Relaxed structures from a DFT study of the asymmetric 48.6° grain boundary (2 -5 0)/(-14 -1 8) (Σ87) in fluorite CoSi2

They can include metastable forms and reference structures, such as a clean host or a free molecule. Learned potentials proposed many of the starting structures, and made any amorphous part.

A form of the boundary (195 Co and 390 Si atoms), relaxed in r2SCAN:
585
Lattice="15.9466 0 0.0137 7.9733 14.3125 0.01 -0.9063 0.4935 32.5388" pbc="T T T"
Co 0 0 0
Co 10.617 0.029 0.112
Si 3.993 4.237 0.243
Si 14.587 4.177 0.234
Si 17.26 4.204 0.206
Si 6.659 4.224 0.286
Si 9.315 4.218 0.285
Si 11.951 4.203 0.282
Co 5.33 8.375 0.487
Co 10.632 8.376 0.497
Co 15.926 8.381 0.488
Si 17.287 12.519 0.69
Si 9.327 12.586 0.721
Si 11.979 12.575 0.692
Si 14.618 12.557 0.678
Si 19.939 12.6 0.821
Si 22.588 12.62 0.821
Co 2.631 2.454 0.897
Co 13.259 2.459 1.036
Co 8.009 2.499 1.061
Si 11.93 6.631 1.239
Si 3.979 6.676 1.246
Si 14.605 6.658 1.223
Si 17.272 6.676 1.241
Si 6.682 6.683 1.252
Si 9.297 6.653 1.292
Co 18.6 10.82 1.449
Co 13.297 10.842 1.462
Co 7.985 10.861 1.502
Si 3.974 0.721 1.583
Si 6.701 0.692 1.587
Si 1.329 0.738 1.714
Si 14.615 0.74 1.746
Si 9.333 0.783 1.842
Si 11.916 0.772 1.863
Co 15.92 4.927 1.939
Co 5.349 4.995 2.033
Co 10.621 4.9 2.06
Si 6.659 9.105 2.244
Si 9.298 9.109 2.223
Si 11.971 9.108 2.195
Si 14.61 9.108 2.228
Si 17.258 9.121 2.208
Si 19.947 9.116 2.219
Co 16.003 13.272 2.389
Si 4.004 3.229 2.544
Co 10.681 13.322 2.464
Si 17.235 3.19 2.621
Co 21.221 13.377 2.595
Si 14.612 3.199 2.734
Si 6.676 3.267 2.737
Si 11.958 3.18 2.811
Si 9.286 3.199 2.857
Co 13.252 7.357 2.946
Co 18.613 7.429 3.012
Co 7.961 7.369 3.063
Co 5.338 1.48 3.227
Si 14.662 11.547 3.154
Si 17.322 11.549 3.215
Si 19.935 11.546 3.192
Si 6.642 11.622 3.186
Si 9.324 11.629 3.178
Si 12.034 11.612 3.198
Co 15.929 1.462 3.514
Si 17.227 5.7 3.646
Co 10.623 1.485 3.729
Si 14.588 5.628 3.673
Si 4.035 5.752 3.737
Si 9.295 5.62 3.791
Si 11.959 5.621 3.793
Si 6.601 5.694 3.851
Co 10.674 9.881 3.917
Si 14.531 14.04 3.877
Co 15.95 9.85 3.99
Co 21.256 9.832 3.953
Si 12.039 14.064 4.125
Co 2.675 4.008 4.233
Si 17.293 13.945 4.171
Si 9.449 14.17 4.158
Si 22.501 14.148 4.291
Si 19.956 14.077 4.424
Co 13.327 3.879 4.534
Co 7.917 3.901 4.637
Si 14.586 8.095 4.63
Si 11.943 8.092 4.666
Si 17.286 8.148 4.693
Si 9.312 8.202 4.682
Si 3.978 2.259 4.794
Si 6.628 8.099 4.831
Si 19.92 8.136 4.816
Co 7.985 12.519 4.905
Co 18.712 12.237 4.983
Co 13.483 12.366 5.028
Si 6.509 2.093 5.099
Si 1.419 2.273 5.053
Si 9.039 1.913 5.305
Si 14.713 2.201 5.318
Si 11.996 2.2 5.426
Co 15.877 6.364 5.408
Si 6.718 10.663 5.448
Si 9.326 10.718 5.535
Co 10.643 6.352 5.587
Si 12.034 10.604 5.564
Co 5.182 6.35 5.733
Si 17.318 10.52 5.693
Co 15.595 14.38 5.735
Si 14.699 10.531 5.765
Co 2.945 0.679 5.913
Si 20.072 10.481 5.853
Si 3.925 4.501 6.077
Si 17.418 4.801 6.065
Si 6.503 4.508 6.186
Si 14.729 4.554 6.22
Si 12.027 4.576 6.307
Si 9.102 4.868 6.387
Co 13.296 8.708 6.45
Co 7.974 9.118 6.446
Si 17.071 12.893 6.428
Co 13.244 0.551 6.476
Si 9.411 13.344 6.46
Co 18.585 8.876 6.633
Si 12.008 13.079 6.552
Si 22.616 13.079 6.705
Co 4.86 2.482 6.834
Si 20.07 12.797 6.763
Co 16.335 3.005 6.996
Si 17.14 7.228 6.958
Si 9.178 7.282 6.951
Si 14.49 6.903 7.083
Si 14.546 12.804 7.062
Co 10.565 11.463 7.212
Si 6.905 1.201 7.415
Si 2.615 2.702 7.448
Si 11.974 6.919 7.396
Si 15.406 1.042 7.516
Si 9.45 2.791 7.485
Co 6.031 11.104 7.54
Co 18.932 6.004 7.567
Co 16.152 11.14 7.679
Co 11.71 2.678 7.808
Si 11.809 9.676 7.769
Si 5.028 6.982 7.885
Co 1.611 0.783 8.015
Si 14.761 9.341 7.974
Co 5.376 4.765 8.075
Co 13.423 5.104 8.136
Si 6.556 8.973 8.18
Si 3.986 0.7 8.34
Si 8.441 10.748 8.254
Si 18.493 10.377 8.383
Si 18.219 12.765 8.393
Si 11.939 0.498 8.494
Si 13.696 2.386 8.733
Si 15.485 4.246 8.726
Co 8.763 8.539 8.727
Co 16.873 8.747 8.711
Si 10.261 13.078 8.715
Si 7.548 4.455 8.797
Co 12.531 12.741 8.793
Si 5.704 2.662 8.905
Co 14.11 0.181 9.046
Si 19.097 7.965 9.026
Co 7.953 2.197 9.121
Co 17.694 4.131 9.122
Si 17.281 6.311 9.167
Si 9.328 6.35 9.183
Si 10.918 8.333 9.425
Si 20.782 10.372 9.388
Si 6.65 12.275 9.478
Si 14.761 12.342 9.462
Co 11.528 6.186 9.575
Si 12.936 10.579 9.599
Si 10.231 1.99 9.72
Co 5.288 8.149 9.783
Si 8.319 14.288 9.752
Si 16.375 14.399 9.787
Si 2.19 1.977 9.915
Si 11.862 3.944 9.872
Si 3.92 4.068 9.916
Co 15.12 10.148 9.981
Si 5.746 5.897 10.132
Co 8.882 12.054 10.116
Si 13.683 5.976 10.239
Co 18.555 14.021 10.155
Co 14.135 3.739 10.437
Co 4.397 1.782 10.456
Si 7.49 7.868 10.453
Si 15.504 7.954 10.456
Si 9.28 9.847 10.591
Co 7.941 5.614 10.724
Si 17.264 9.903 10.669
Si 11.113 11.875 10.737
Si 19.068 11.876 10.773
Si 20.807 13.826 10.818
Si 12.838 13.87 10.823
Co 17.726 7.645 10.883
Si 6.63 1.507 11.013
Si 14.563 1.475 10.969
Si 8.392 3.406 11.138
Si 16.376 3.467 11.069
Co 11.543 9.664 11.158
Co 21.242 11.6 11.239
Si 10.207 5.413 11.342
Si 18.148 5.388 11.31
Co 15.055 13.59 11.377
Si 3.986 7.428 11.539
Si 11.955 7.401 11.523
Co 0.824 1.251 11.568
Co 10.612 3.171 11.638
Si 5.746 9.372 11.692
Si 13.758 9.419 11.723
Co 4.394 5.19 11.853
Si 7.512 11.339 11.851
Si 15.507 11.385 11.89
Co 14.191 7.171 12.038
Si 9.292 13.344 12.018
Si 17.272 13.358 12.017
Si 11.06 0.968 12.102
Si 3.067 0.998 12.163
Si 12.83 2.985 12.232
Si 4.851 2.988 12.343
Co 7.956 9.115 12.293
Si 14.599 4.919 12.422
Co 17.751 11.139 12.422
Si 6.616 4.93 12.48
Si 8.41 6.878 12.65
Co 11.524 13.104 12.573
Co 13.267 0.757 12.689
Si 16.41 6.921 12.669
Si 18.172 8.878 12.829
Co 7.072 2.712 12.883
Si 10.18 8.896 12.869
Co 16.814 4.678 12.978
Si 19.958 10.869 13.025
Si 11.962 10.888 13.058
Si 13.736 12.849 13.146
Si 21.701 12.844 13.135
Co 10.628 6.661 13.223
Si 7.528 0.497 13.311
Si 15.474 0.497 13.317
Si 9.302 2.476 13.432
Co 4.424 8.65 13.415
Si 1.311 2.469 13.459
Si 3.084 4.446 13.622
Si 11.069 4.419 13.576
Co 14.185 10.629 13.6
Co 7.97 12.594 13.714
Si 4.866 6.411 13.777
Si 12.853 6.42 13.792
Co 9.753 0.265 13.871
Co 3.524 2.231 14.046
Si 6.633 8.39 14.011
Si 14.626 8.396 13.971
Co 13.288 4.188 14.147
Si 8.415 10.373 14.163
Si 16.405 10.378 14.156
Si 10.187 12.346 14.308
Si 18.183 12.363 14.324
Co 7.075 6.164 14.371
Co 16.841 8.149 14.545
Si 11.962 14.324 14.471
Si 19.94 14.325 14.451
Si 5.744 1.973 14.616
Si 13.723 1.976 14.593
Si 15.502 3.946 14.746
Si 7.527 3.947 14.776
Co 10.63 10.131 14.76
Si 17.272 5.912 14.909
Co 20.396 12.109 14.887
Si 9.295 5.926 14.954
Co 14.183 14.07 15.04
Si 11.075 7.9 15.122
Si 19.051 7.901 15.143
Co 15.934 1.732 15.189
Co 9.749 3.703 15.321
Si 12.849 9.877 15.32
Si 20.831 9.883 15.308
Co 3.536 5.675 15.505
Si 6.659 11.849 15.459
Si 14.625 11.859 15.485
Si 8.416 13.826 15.615
Si 16.399 13.827 15.605
Co 13.297 7.65 15.682
Si 2.2 1.473 15.77
Si 10.195 1.488 15.764
Si 11.965 3.448 15.891
Si 3.979 3.459 15.932
Co 7.093 9.634 15.905
Co 16.85 11.612 16.032
Si 5.752 5.428 16.104
Si 13.736 5.423 16.056
Co 10.628 13.575 16.196
Co 12.413 1.238 16.343
Si 7.527 7.404 16.266
Si 15.514 7.409 16.273
Si 17.29 9.385 16.436
Co 6.192 3.201 16.507
Si 9.305 9.39 16.484
Co 15.949 5.179 16.635
Si 11.076 11.365 16.648
Si 19.062 11.354 16.608
Si 12.847 13.326 16.775
Si 20.841 13.34 16.769
Si 6.642 0.986 16.934
Si 14.626 0.988 16.924
Co 9.744 7.163 16.857
Co 19.505 9.138 17.035
Si 8.416 2.954 17.055
Si 16.382 2.964 17.08
Si 2.21 4.93 17.231
Si 10.192 4.936 17.219
Co 13.292 11.11 17.219
Si 3.99 6.912 17.396
Si 11.966 6.914 17.417
Co 7.107 13.081 17.35
Co 8.859 0.743 17.499
Si 5.77 8.901 17.631
Si 13.747 8.888 17.586
Co 2.645 2.704 17.652
Co 12.411 4.682 17.78
Si 7.54 10.867 17.793
Si 15.515 10.866 17.763
Si 9.318 12.837 17.947
Si 17.298 12.84 17.924
Co 6.201 6.664 17.995
Si 3.101 0.488 18.089
Si 11.08 0.489 18.069
Si 4.858 2.45 18.215
Si 12.854 2.467 18.232
Co 15.966 8.649 18.168
Si 6.637 4.435 18.384
Si 14.627 4.441 18.376
Co 9.754 10.625 18.392
Si 16.408 6.424 18.529
Co 19.518 12.583 18.493
Si 8.416 6.418 18.568
Si 10.189 8.394 18.748
Co 13.288 14.548 18.669
Co 15.072 2.219 18.825
Si 18.176 8.402 18.762
Co 8.856 4.184 18.939
Si 19.957 10.368 18.917
Si 11.973 10.394 18.964
Co 18.617 6.163 19.125
Si 13.74 12.337 19.107
Si 21.73 12.345 19.08
Si 7.568 14.316 19.223
Si 15.513 14.316 19.229
Co 12.413 8.152 19.317
Si 1.34 1.97 19.405
Si 9.305 1.964 19.393
Si 3.084 3.944 19.514
Si 11.079 3.926 19.481
Co 6.228 10.135 19.561
Si 4.87 5.935 19.71
Si 12.861 5.917 19.67
Co 15.97 12.101 19.656
Si 6.631 7.893 19.87
Si 14.632 7.935 19.89
Co 9.774 14.056 19.851
Co 11.517 1.709 19.967
Co 5.291 3.675 20.118
Si 8.443 9.894 20.118
Si 16.426 9.883 20.06
Co 15.086 5.699 20.246
Si 18.19 11.825 20.196
Si 10.211 11.829 20.307
Si 11.981 13.845 20.438
Si 19.975 13.815 20.377
Si 5.77 1.455 20.522
Si 13.75 1.47 20.522
Co 8.85 7.642 20.502
Si 7.535 3.429 20.649
Si 15.529 3.474 20.688
Co 18.648 9.624 20.686
Si 9.284 5.394 20.816
Si 17.295 5.441 20.848
Co 12.429 11.642 20.901
Si 11.087 7.412 21.017
Si 19.055 7.385 21
Co 22.218 13.562 20.971
Co 7.987 1.223 21.162
Si 4.893 9.425 21.229
Si 12.834 9.4 21.197
Co 1.799 3.214 21.3
Co 11.498 5.15 21.382
Si 14.65 11.407 21.402
Si 6.665 11.346 21.47
Si 16.412 13.306 21.527
Si 8.479 13.338 21.57
Si 10.203 0.943 21.717
Si 2.234 0.987 21.721
Co 5.315 7.168 21.657
Si 3.973 2.937 21.766
Si 11.929 2.938 21.803
Co 15.101 9.199 21.815
Si 5.777 4.91 21.871
Si 13.761 4.967 21.949
Si 7.538 6.859 22.083
Si 15.551 6.945 22.087
Co 8.906 11.074 22.103
Co 18.645 13.032 22.084
Si 9.358 8.837 22.3
Co 4.487 0.792 22.384
Co 14.159 2.759 22.423
Si 17.296 8.916 22.407
Co 7.921 4.665 22.559
Si 19.122 10.745 22.623
Si 20.852 12.836 22.625
Si 11.18 10.869 22.667
Si 6.667 0.414 22.753
Si 14.723 0.526 22.788
Co 17.753 6.664 22.757
Si 12.811 12.823 22.82
Si 10.105 4.235 22.94
Co 11.514 8.627 22.965
Si 8.28 2.471 23.077
Si 16.392 2.539 23.062
Si 12.124 6.48 23.115
Si 2.26 4.441 23.151
Si 5.761 8.502 23.372
Si 13.714 8.463 23.356
Co 5.348 10.682 23.418
Co 15.089 12.616 23.418
Si 3.944 6.848 23.513
Co 8.932 14.632 23.493
Si 17.337 12.151 23.634
Co 10.51 2.072 23.747
Si 15.493 10.358 23.742
Si 12.781 1.735 23.824
Co 6.169 6.066 23.829
Co 14.278 6.274 23.812
Si 7.557 10.567 23.813
Si 9.345 12.428 23.807
Si 11.102 14.315 24.046
Si 4.822 2.048 24.146
Si 4.549 4.436 24.156
Si 19.056 14.113 24.199
Si 14.601 4.065 24.285
Si 16.486 5.841 24.359
Co 9.619 9.709 24.404
Co 17.666 10.048 24.464
Co 21.431 14.03 24.525
Si 8.281 5.472 24.565
Si 18.014 7.831 24.655
Co 11.332 12.135 24.732
Si 11.232 5.137 24.77
Co 6.889 3.673 24.86
Co 17.01 3.709 24.999
Co 4.109 8.809 24.973
Si 7.635 13.772 25.023
Si 11.068 7.894 25.144
Si 13.592 12.022 25.055
Si 20.427 12.111 25.092
Si 16.137 13.612 25.124
Co 12.477 3.35 25.328
Si 8.496 2.01 25.477
Si 8.551 7.911 25.457
Co 6.707 11.808 25.544
Si 13.863 7.531 25.589
Si 5.901 7.585 25.582
Co 18.182 12.331 25.705
Si 0.425 1.734 25.835
Si 2.972 2.016 25.776
Co 4.457 5.937 25.906
Si 11.034 1.734 25.987
Si 13.63 1.469 26.08
Si 5.971 1.92 26.111
Co 15.068 5.695 26.094
Co 9.745 6.105 26.09
Co 9.797 14.262 26.063
Si 13.94 9.945 26.153
Si 11.015 10.237 26.232
Si 8.313 10.26 26.319
Si 16.538 10.305 26.354
Si 5.623 10.012 26.474
Si 19.116 10.312 26.463
Co 20.096 14.134 26.627
Si 2.97 4.332 26.686
Co 7.446 0.433 26.804
Si 5.723 4.293 26.846
Si 8.343 4.282 26.774
Co 17.859 8.463 26.806
Si 13.716 4.095 27.004
Si 11.007 4.209 26.976
Co 12.399 8.461 26.953
Si 16.324 4.15 27.092
Co 7.164 8.449 27.131
Si 11.046 12.613 27.113
Si 8.328 12.612 27.221
Si 14.003 12.9 27.235
Si 16.533 12.72 27.44
Co 9.558 2.447 27.511
Si 21.623 12.54 27.486
Co 15.057 2.294 27.635
Co 4.33 2.576 27.556
Si 3.122 6.678 27.723
Si 16.413 6.714 27.708
Si 19.064 12.554 27.746
Si 5.755 6.665 27.847
Si 13.729 6.611 27.857
Si 8.456 6.718 27.91
Si 11.098 6.721 27.874
Co 15.125 10.912 27.902
Co 9.715 10.935 28.006
Si 3.086 0.736 28.115
Si 0.541 0.665 28.248
Co 20.367 10.805 28.307
Si 13.593 0.643 28.381
Si 11.003 0.749 28.415
Si 5.749 0.868 28.368
Co 7.091 4.964 28.549
Co 12.368 4.932 28.623
Co 1.785 4.981 28.586
Si 8.511 0.773 28.663
Si 16.44 9.119 28.688
Si 11.082 9.192 28.746
Si 13.746 9.193 28.748
Si 19.006 9.061 28.802
Co 12.419 13.328 28.81
Si 5.815 9.113 28.894
Si 8.454 9.185 28.867
Co 7.113 13.352 29.026
Si 11.007 3.201 29.341
Si 3.107 3.267 29.348
Si 5.72 3.264 29.324
Co 17.704 13.333 29.312
Si 13.717 3.184 29.362
Si 16.4 3.191 29.354
Si 8.38 3.266 29.386
Co 4.428 7.384 29.528
Co 15.081 7.445 29.477
Co 9.79 7.456 29.593
Si 11.083 11.633 29.728
Si 13.755 11.614 29.682
Si 16.365 11.546 29.803
Si 8.429 11.615 29.805
Co 1.82 1.436 29.945
Si 5.807 11.623 29.918
Si 19.037 11.584 29.996
Co 12.361 1.491 30.076
Co 7.039 1.541 30.151
Si 3.094 5.697 30.32
Si 5.784 5.692 30.331
Si 8.431 5.705 30.311
Si 11.071 5.705 30.345
Si 13.744 5.704 30.316
Si 16.382 5.708 30.295
Co 17.692 9.818 30.507
Co 12.421 9.913 30.479
Co 7.121 9.886 30.6
Si 11.125 14.042 30.677
Si 13.709 14.03 30.697
Si 8.427 14.073 30.793
Si 21.713 14.075 30.826
Co 15.056 3.952 31.037
Si 16.34 14.122 30.953
Si 19.067 14.092 30.956
Co 4.442 3.993 31.09
Co 9.745 3.971 31.078
Si 13.744 8.16 31.247
Si 5.77 8.137 31.299
Si 16.359 8.13 31.287
Si 19.062 8.137 31.293
Si 8.436 8.155 31.316
Si 11.111 8.182 31.301
Co 15.032 12.314 31.478
Co 9.782 12.354 31.503
Co 20.411 12.359 31.642
Si 0.453 2.194 31.719
Si 3.102 2.213 31.718
Si 11.063 2.239 31.848
Si 13.714 2.227 31.819
Si 5.755 2.294 31.849
Si 8.423 2.256 31.861
Co 12.41 6.437 32.043
Co 7.116 6.432 32.052
Co 17.711 6.439 32.053
Si 5.782 10.609 32.333
Si 8.454 10.636 32.306
Si 11.091 10.61 32.257
Si 13.726 10.595 32.255
Si 16.382 10.589 32.254
Si 19.049 10.576 32.296
Co 12.425 14.784 32.427
